Relaxed structures: amorphous Hf53La26Ti12Si9 oxide

A learned potential made each cell by melting and quenching, and DFT then relaxed it at 0 K.

A cell of the glass, with its volume free (Hf19La10O67Si3Ti4), relaxed in r2SCAN+rVV10:
103
Lattice="11.0947 0 0 0 11.0947 0 0 0 11.0947" pbc="T T T"
O 2.991 10.266 0.025
La 2.406 3.369 0.101
O 8.147 3.673 0.107
La 3.508 7.641 0.055
Hf 0.751 10.465 0.3
O 7.6 1.311 0.404
O 10.876 3.737 0.503
O 10.08 0.395 0.726
O 5.035 0.974 0.773
O 1.103 8.483 0.946
O 5.592 3.853 1.189
Hf 9.291 2.317 1.421
La 7.197 5.714 1.387
O 11.001 6.421 1.427
O 7.569 10.12 1.738
Hf 3.563 10.992 1.861
O 4.391 6.382 1.961
O 3.769 8.953 2.131
Hf 6.546 0.814 2.211
O 1.961 4.383 2.227
O 1.438 10.906 2.156
Si 0.621 7.677 2.273
Hf 11.091 4.55 2.405
O 3.002 1.839 2.5
O 9.05 4.176 2.546
O 10.986 2.437 2.663
O 8.468 1.207 2.896
O 8.202 7.141 2.889
La 4.152 3.954 3.062
O 1.896 7.256 3.213
Ti 4.017 7.575 3.237
O 10.61 8.355 3.234
O 5.17 10.88 3.193
Hf 1.303 1.39 3.539
La 8.949 9.984 3.512
O 6.133 2.244 3.697
O 6.221 5.023 3.884
O 5.612 7.622 4.16
O 11.083 5.692 4.29
Hf 9.278 6.823 4.417
O 2.652 0.042 4.523
O 11.082 0.015 4.671
O 3.688 5.918 4.695
Hf 7.075 3.491 5.025
O 1.181 2.645 5.136
O 3.25 8.45 5.125
Ti 5.461 6.138 5.201
La 4.819 0.802 5.317
O 3.941 3.084 5.27
Hf 1.8 6.608 5.28
Ti 1.932 9.696 5.354
O 8.731 2.578 5.512
O 8.461 5.38 5.538
O 8.738 8.302 5.632
O 0.721 8.214 5.789
Si 10.334 0.203 6.097
La 10.366 3.946 6.07
O 8.724 10.961 6.055
O 6.304 2.229 6.496
O 6.071 4.686 6.486
O 1.392 5.058 6.533
Hf 2.489 3.142 6.597
O 5.422 7.182 6.809
O 5.183 10.039 6.805
O 10.703 1.472 7.03
Ti 4.273 8.563 7.021
O 10.761 10.046 7.027
O 2.457 9.942 7.064
O 2.506 7.263 7.351
O 3.634 1.67 7.472
Hf 8.85 9.22 7.478
O 3.569 4.496 7.742
La 8.199 1.682 7.828
Hf 5.131 3.224 7.944
La 7.424 5.878 8.005
Hf 0.975 8.764 7.998
O 9.028 4.124 8.066
O 10.17 7.959 8.41
O 7.29 8.278 8.444
O 1.346 3.109 8.49
Hf 2.023 5.655 8.575
O 8.682 10.671 8.899
Hf 0.455 1.404 8.989
O 6.216 1.528 9.008
O 4.58 8.671 8.999
O 6.384 4.185 9.212
O 0.815 10.399 9.285
La 4.316 0.216 9.418
O 0.169 5.465 9.413
O 9.88 2.133 9.647
O 1.433 7.632 9.615
Si 6.15 8.5 9.612
O 4.263 2.731 9.907
Hf 9.724 4.226 9.974
O 2.952 5.5 10.297
O 6.442 9.919 10.318
O 8.941 6.121 10.405
Hf 10.614 7.266 10.473
O 6.037 7.222 10.586
O 1.418 1.308 10.738
Hf 6.203 2.77 10.757
O 9.849 9.055 11.008
Hf 8.396 10.498 10.958

A cell of the glass, with its volume free (Hf18La8O64Si3Ti5), relaxed in r2SCAN+rVV10:
98
Lattice="10.9393 0 0 0 10.9393 0 0 0 10.9393" pbc="T T T"
O 2.343 4.026 0
O 7.454 0.51 0.258
O 7.078 6.286 0.28
O 4.488 6.387 0.356
O 9.23 2.779 0.473
Ti 1.24 9.759 0.595
La 6.316 2.641 0.745
O 5.273 9.716 1.051
O 2.574 10.714 1.115
O 10.483 10.451 1.297
O 4.408 1.728 1.667
O 8.189 9.319 1.787
O 10.622 4.811 1.913
O 2.268 6.006 1.862
O 1.052 8.534 1.958
Ti 10.133 3.046 2.088
La 3.176 3.729 2.212
O 8.904 6.848 2.212
La 6.376 7.629 2.153
O 5.594 4.252 2.38
Hf 10.009 8.518 2.398
Hf 4.195 10.883 2.469
O 1.033 2.701 2.604
O 8.631 3.874 2.937
O 6.887 1.935 2.974
Hf 2.238 7.463 3.199
La 8.305 0.279 3.333
O 4.331 6.997 3.414
Hf 9.611 5.536 3.611
O 3.063 9.406 3.56
O 10.058 1.843 3.714
O 5.9 10.262 3.73
O 0.204 7.121 3.81
Hf 6.717 3.657 3.899
O 3.537 0.986 4.14
O 7.385 5.641 4.164
O 9.579 9.291 4.184
Ti 0.704 2.68 4.457
O 2.437 3.682 4.513
O 10.656 4.23 4.849
O 6.44 7.876 4.858
O 5.223 3.475 5.242
O 2.49 7.149 5.234
Ti 4.42 7.286 5.207
O 9.104 6.86 5.339
Si 7.481 6.732 5.367
Hf 2.86 10.393 5.377
O 1.029 9.753 5.517
Hf 3.586 2.479 5.586
Hf 10.672 8.28 5.643
O 7.583 0.678 5.725
Hf 6.085 10.112 5.725
O 1.598 1.505 5.759
O 7.765 3.401 5.92
O 4.33 9.011 5.962
O 4.717 0.632 6.389
O 4.363 5.926 6.408
Si 8.008 1.953 6.656
O 7.196 6.221 6.858
O 0.319 6.703 6.932
Hf 2.343 5.976 7.036
O 7.174 9.093 7.035
O 9.579 2.012 7.144
O 1.402 4.233 7.193
La 9.95 4.722 7.18
O 10.247 9.117 7.448
O 3.854 2.873 7.633
O 2.706 10.485 7.55
La 0.399 0.362 7.696
La 5.945 4.316 7.655
O 7.253 1.997 8.117
O 2.169 7.69 8.13
Hf 4.111 0.952 8.39
Hf 7.362 7.761 8.414
O 9.136 6.921 8.722
O 3.068 5.335 8.862
Hf 0.035 7.857 8.9
Hf 2.031 3.441 9.036
O 8.486 4.256 9.038
O 5.784 6.653 8.975
O 4.816 9.889 9.042
O 0.029 3.036 9.105
Hf 2.96 9.121 9.092
O 2.36 1.464 9.187
Hf 9.112 2.351 9.38
O 9.658 0.386 9.472
O 1.042 9.756 9.554
O 0.582 6.123 9.889
O 7.33 9.157 9.926
O 5.257 1.188 10.012
O 5.67 4.287 10.048
Si 5.72 5.864 10.413
Ti 5.973 10.449 10.497
Hf 2.482 6.101 10.776
O 2.495 8.205 10.823
O 10.056 8.297 10.769
La 9.376 5.644 10.916
Hf 8.962 10.076 10.862

A cell of the glass, with its volume free (Hf19La10O67Si3Ti4), relaxed in r2SCAN+rVV10:
103
Lattice="11.1653 0 0 0 11.1653 0 0 0 11.1653" pbc="T T T"
Hf 0.967 0.365 0.113
O 9.183 10.131 0.177
Hf 7.332 10.979 0.178
O 5.503 0.82 0.287
O 6.167 9.297 0.266
Hf 4.211 9.765 0.302
O 3.894 3.029 0.382
La 7.153 7.032 0.405
La 2.435 4.901 0.469
O 2.931 0.169 0.605
La 6.087 3.362 1.123
O 5.414 5.572 1.206
O 9.609 3.566 1.415
O 0.791 6.611 1.409
O 0.438 10.051 1.48
Hf 10.137 5.585 1.598
O 9.329 7.906 1.585
O 1.045 1.526 1.855
O 8.157 5.643 2.121
Hf 9.643 9.873 2.104
O 9.537 1.053 2.194
O 3.912 9.32 2.306
O 7.646 10.68 2.318
O 2.811 5.431 2.632
O 6.694 7.831 2.626
O 0.4 4.393 2.718
Hf 10.884 2.535 2.88
La 4.637 6.756 2.966
O 6.762 2.032 3.194
La 2.18 10.99 3.284
Ti 8.147 1.041 3.495
O 10.315 6.365 3.501
Hf 1.21 6.268 3.578
Hf 8.406 7.124 3.597
La 5.707 9.95 3.589
O 9.486 8.868 3.928
O 4.179 0.545 4.044
O 1.25 8.377 4.061
O 9.235 2.436 4.41
O 10.53 11.132 4.479
O 0.788 2.182 4.612
O 3.026 6.725 4.773
O 7.596 10.941 4.97
O 5.396 5.809 5.085
O 7.16 8.274 5.059
O 8.324 5.694 5.212
Hf 10.984 9.308 5.317
O 0.88 5.355 5.512
Ti 8.746 3.937 5.587
O 3.279 3.741 5.696
O 1.726 10.271 5.676
La 4.851 1.859 5.79
O 4.53 9.218 5.754
Si 7.786 9.556 5.818
Hf 2.653 8.428 5.891
Hf 1.293 3.493 6.034
Ti 3.924 5.449 5.988
Hf 10.444 1.217 6.069
O 7.347 3.339 6.425
O 9.229 9.124 6.432
O 10.269 3.364 6.516
O 0.666 7.957 6.601
La 6.768 6.772 6.994
O 3.482 0.447 7.162
O 2.926 6.602 7.176
O 5.977 0.685 7.283
O 8.944 0.859 7.327
O 0.903 1.724 7.251
O 7.109 9.548 7.32
O 10.965 10.596 7.252
O 5.139 5.026 7.533
Hf 0.719 6.217 7.535
Hf 4.936 10.124 7.671
O 2.833 9.132 7.886
Hf 1.751 10.943 7.924
O 1.316 4.26 7.956
O 9.954 5.995 7.979
Hf 9.074 10.15 8.278
O 5.178 8.064 8.385
La 7.33 2.129 8.542
O 4.507 2.804 8.796
Hf 0.345 2.875 9.079
Si 4.963 4.378 9.052
O 7.657 6.69 9.135
Hf 3.427 7.391 9.052
Si 9.259 6.743 9.231
O 9.678 8.354 9.152
O 1.377 6.847 9.322
O 9.471 3.303 9.382
O 7.653 11.021 9.384
O 1.925 1.452 9.606
O 4.289 10.67 9.556
O 3.92 5.459 9.716
O 1.034 10.157 9.775
O 6.329 4.166 9.906
O 10.589 1.287 10.348
Hf 3.903 1.488 10.292
O 9.704 6.219 10.721
O 0.614 3.755 10.772
O 3.244 8.142 10.911
La 0.274 8.219 10.95
O 7.808 1.929 11.113
Ti 9.481 2.584 11.051

A cell of the glass, with its volume free (Hf18La8O64Si4Ti4), relaxed in r2SCAN+rVV10:
98
Lattice="10.8033 0 0 0 10.8033 0 0 0 10.8033" pbc="T T T"
Hf 9.481 2.572 0.196
Hf 0.927 10.584 0.388
Hf 5.368 4.034 0.46
La 1.725 4.138 0.64
O 9.689 7.517 0.582
La 6.682 9.722 0.693
O 4.078 5.655 0.838
O 0.54 1.986 0.94
O 2.783 0.336 0.988
O 3.761 2.825 0.991
O 8.049 1.443 1.11
O 4.58 8.334 1.067
O 1.321 6.242 1.253
O 1.223 8.775 1.263
O 5.352 0.869 1.414
O 7.563 8.19 2.201
O 10.6 10.775 2.175
O 9.996 3.563 2.372
O 6.093 3.755 2.372
La 2.96 7.396 2.433
Hf 3.677 1.123 2.647
Hf 6.913 1.742 2.651
La 10.028 8.57 2.673
Hf 0.069 1.757 3.091
O 2.071 2.26 3.222
O 7.111 10.647 3.163
O 5.706 6.159 3.28
O 8.868 6.32 3.328
O 3.654 4.524 3.528
Si 5.256 4.616 3.521
Ti 7.235 7.181 3.628
O 3.26 10.297 3.692
Hf 10.078 4.875 3.933
O 1.226 5.49 3.918
O 5.151 1.698 3.951
O 8.57 1.947 3.963
O 0.951 8.354 4.295
O 5.976 8.686 4.337
Si 7.053 9.917 4.597
O 0.257 3.181 4.744
Hf 2.203 3.739 4.757
O 8.455 9.11 4.822
O 0.572 0.42 4.872
O 5.817 3.991 4.889
O 3.304 7.643 4.942
Hf 2.263 9.595 5.203
O 8.758 4.191 5.354
Si 8.658 2.545 5.472
O 7.248 6.679 5.519
Hf 1.38 6.746 5.6
O 6.489 0.095 5.801
O 10.303 6.263 5.943
Hf 5.357 2.06 5.97
O 3.328 2.621 6.037
Hf 5.17 7.783 5.968
O 9.573 1.62 6.391
O 7.305 2.634 6.36
Hf 6.843 4.921 6.395
O 2.025 4.996 6.434
Si 0.271 0.783 6.471
O 5.057 5.974 6.691
O 1.928 10.785 6.838
O 4.131 9.29 6.879
La 9.03 8.149 7.046
O 1.598 8.209 6.963
O 6.599 8.475 7.226
O 0.932 2.11 7.303
O 10.264 10.407 7.378
O 4.565 0.994 7.506
O 5.533 3.603 7.504
Ti 2.709 1.646 7.712
Hf 6.05 10.267 7.926
La 10.576 4.559 8.038
O 7.99 4.856 8.064
La 3.64 5.042 8.25
O 7.187 1.087 8.389
Hf 2.631 9.216 8.379
Ti 9.068 0.458 8.6
Hf 7.093 3.064 8.804
O 9.957 6.787 8.836
O 8.078 9.739 8.841
O 9.119 2.482 8.974
O 2.954 2.794 9.12
O 2.528 0.328 9.231
O 3.643 7.6 9.181
O 1.56 5.558 9.384
O 1.047 9.051 9.616
O 5.611 5.36 9.733
O 5.101 10.331 9.706
O 5.502 2.525 9.937
O 10.008 0.467 10.176
La 8.196 6.107 10.325
O 6.537 7.746 10.259
Hf 4.043 1.198 10.368
O 10.255 4.356 10.431
Hf 0.582 7.224 10.418
Ti 4.846 7.132 10.528
O 7.532 3.817 10.76

A cell of the glass, with its volume free (Hf19La10O67Si3Ti4), relaxed in r2SCAN+rVV10:
103
Lattice="11.0048 0 0 0 11.0048 0 0 0 11.0048" pbc="T T T"
O 6.931 5.106 0.138
O 7.662 10.588 0.217
O 9.552 8.041 0.252
Hf 8.874 6.003 0.351
O 5.014 0.079 0.606
Hf 5.692 6.91 0.652
Hf 3.536 9.619 0.698
O 2.433 0.326 0.792
Hf 3.769 1.841 0.986
O 2.512 7.433 0.979
Hf 9.54 0.329 1.093
La 0.468 3.765 1.101
O 10.805 6.113 1.206
Hf 0.482 8.06 1.189
Hf 7.093 3.275 1.284
O 3.239 4 1.429
O 0.177 10.087 1.468
O 8.95 4.209 1.61
O 7.484 7.012 1.875
O 4.966 8.512 1.852
O 8.149 1.681 1.981
O 5.448 2.005 2.239
O 10.949 1.555 2.328
O 4.68 6.086 2.351
La 6.608 10.62 2.395
Hf 1.381 0.19 2.716
Si 3.641 4.891 2.722
O 2.845 9.685 2.657
O 2.866 1.666 2.942
O 6.606 4.218 2.935
O 8.927 10.35 2.854
Hf 3.23 7.683 2.969
O 0.953 7.947 3.111
O 2.418 5.81 3.267
O 0.728 3.938 3.662
Ti 7.408 7.385 3.69
La 9.581 2.767 3.78
O 4.023 3.983 4.027
Hf 4.603 1.867 4.096
O 6.88 9.04 4.22
O 5.027 10.933 4.25
O 0.763 10.745 4.542
La 0.311 6.28 4.611
O 8.988 7.344 4.561
Ti 6.686 4.372 4.73
O 6.389 6.307 4.777
O 6.433 2.354 4.924
O 3.429 7.892 4.948
Ti 2.004 3.471 4.961
La 9.47 9.982 5
O 8.417 4.404 5.125
O 9.1 1.311 5.415
O 3.353 2.148 5.691
O 0.572 2.555 5.801
Ti 5.82 9.971 5.759
O 2.103 4.936 5.905
La 2.333 9.761 5.903
O 0.289 8.271 6.072
La 4.315 6.109 6.304
O 7.263 10.847 6.307
Hf 7.553 1.875 6.502
O 5.974 4.38 6.472
O 5.894 8.371 6.629
O 10.358 5.75 6.831
La 8.181 6.38 6.826
O 4.389 10.731 6.764
Si 0.518 2.207 7.366
Hf 3.973 1.599 7.657
Si 0.052 8.561 7.673
O 1.91 1.467 7.799
O 8.284 3.284 7.81
O 9.441 8.743 7.931
O 0.988 9.864 7.857
O 10.31 1.302 8.005
O 6.059 1.701 8.029
O 3.61 7.603 8.045
O 6.156 6.375 8.162
O 0.276 3.517 8.311
O 3.939 3.611 8.326
Hf 5.585 8.207 8.648
Hf 10.864 5.503 8.71
O 0.725 7.405 8.659
La 6.323 4.139 8.919
O 6.693 9.962 8.918
O 9.029 6.304 9.202
O 4.078 0.612 9.395
Hf 9.46 2.613 9.379
La 1.116 0.291 9.788
Hf 2.634 7.312 9.788
Hf 6.141 0.629 9.899
O 1.726 5.414 9.853
Hf 8.539 9.136 9.872
Hf 3.31 4.145 10.124
O 9.926 10.484 10.177
O 7.604 2.213 10.269
O 9.943 4.374 10.257
O 6.942 7.778 10.307
O 4.428 8.397 10.335
O 4.33 5.887 10.398
O 1.821 9.083 10.488
O 2.214 2.595 10.712
O 5.085 2.926 10.77
O 10.474 1.827 10.91

A cell of the glass, with its volume free (Hf19La8O64Si3Ti4), relaxed in r2SCAN+rVV10:
98
Lattice="10.8669 0 0 0 10.8669 0 0 0 10.8669" pbc="T T T"
O 2.166 7.209 0.035
O 10.397 6.598 0.344
O 5.423 10.261 0.332
O 6.738 1.704 0.377
O 1.25 2.877 0.355
O 4.914 7.245 0.563
Hf 8.921 9.077 0.618
O 9.07 3.829 0.682
O 10.279 1.091 0.824
O 7.222 8.138 0.894
La 3.393 9.066 1.277
Hf 2.225 1.474 1.468
O 4.261 1.727 1.549
O 3.12 5.203 1.487
O 6.506 4.137 1.76
La 0.693 4.927 1.804
Hf 5.979 0.505 1.881
O 8.115 10.789 1.933
Hf 4.335 3.747 2.099
Si 9.372 0.983 2.15
Ti 8.274 4.072 2.408
La 6.157 6.831 2.577
O 9.164 8.502 2.601
O 1.974 10.717 2.603
O 2.41 3.119 2.736
O 9.191 5.636 2.672
O 8.875 2.368 2.808
O 0.819 6.901 2.895
O 4.696 10.203 2.943
O 4.082 7.722 3.229
O 10.246 0.286 3.313
Ti 10.094 7.274 3.512
O 4.82 4.913 3.664
O 6.653 0.749 3.938
O 7.639 4.264 4.217
O 4.703 2.534 4.279
O 0.145 4.39 4.333
Hf 1.052 10.61 4.399
O 6.509 8.466 4.572
O 10.759 8.733 4.611
Hf 4.505 9.026 4.599
La 8.537 10.094 4.595
La 2.366 3.861 4.943
Si 5.537 1.308 4.969
O 1.552 1.597 5.113
O 8.923 6.65 5.113
Hf 5.877 4.189 5.297
Hf 9.391 4.592 5.453
O 2.492 9.591 5.462
O 4.738 0.096 5.688
O 5.615 6.187 5.761
O 10.543 0.01 5.969
O 6.312 2.217 6.089
Hf 7.311 7.265 6.166
O 9.552 2.725 6.433
O 2.166 6.211 6.568
O 4.401 8.326 6.634
O 4.296 4.206 6.701
O 7.562 4.474 6.712
O 8.36 8.943 6.652
Hf 0.409 1.639 6.819
La 0.546 8.138 6.754
O 10.389 5.517 7.003
O 1.529 3.432 7.174
Hf 4.085 6.299 7.166
Hf 3.569 10.133 7.333
Hf 7.765 2.56 7.504
O 2.109 0.734 7.739
O 7.804 0.574 7.913
Ti 1.124 5.069 7.988
O 7.218 6.84 8.037
O 10.349 9.639 8.314
O 2.207 9.138 8.431
Ti 8.513 9.659 8.433
O 4.583 0.463 8.573
La 3.696 2.728 8.584
O 2.857 5.082 8.844
O 6.471 9.34 8.823
O 10.805 1.375 8.867
O 6.107 2.58 8.86
O 0.528 6.953 8.872
O 4.706 6.837 8.973
O 8.523 3.279 9.24
La 9.106 5.77 9.18
Hf 1.04 10.522 9.345
O 0.194 4.327 9.383
Hf 6.354 0.389 9.591
O 8.635 8.108 9.665
Hf 6.446 7.593 9.869
O 8.333 10.54 10.192
Hf 10.291 2.664 10.322
O 7.048 5.62 10.339
Si 0.633 7.474 10.424
Hf 6.806 3.635 10.545
Hf 3.71 5.865 10.546
O 4.701 3.995 10.71
O 2.367 0.213 10.757
O 0.27 9.055 10.765
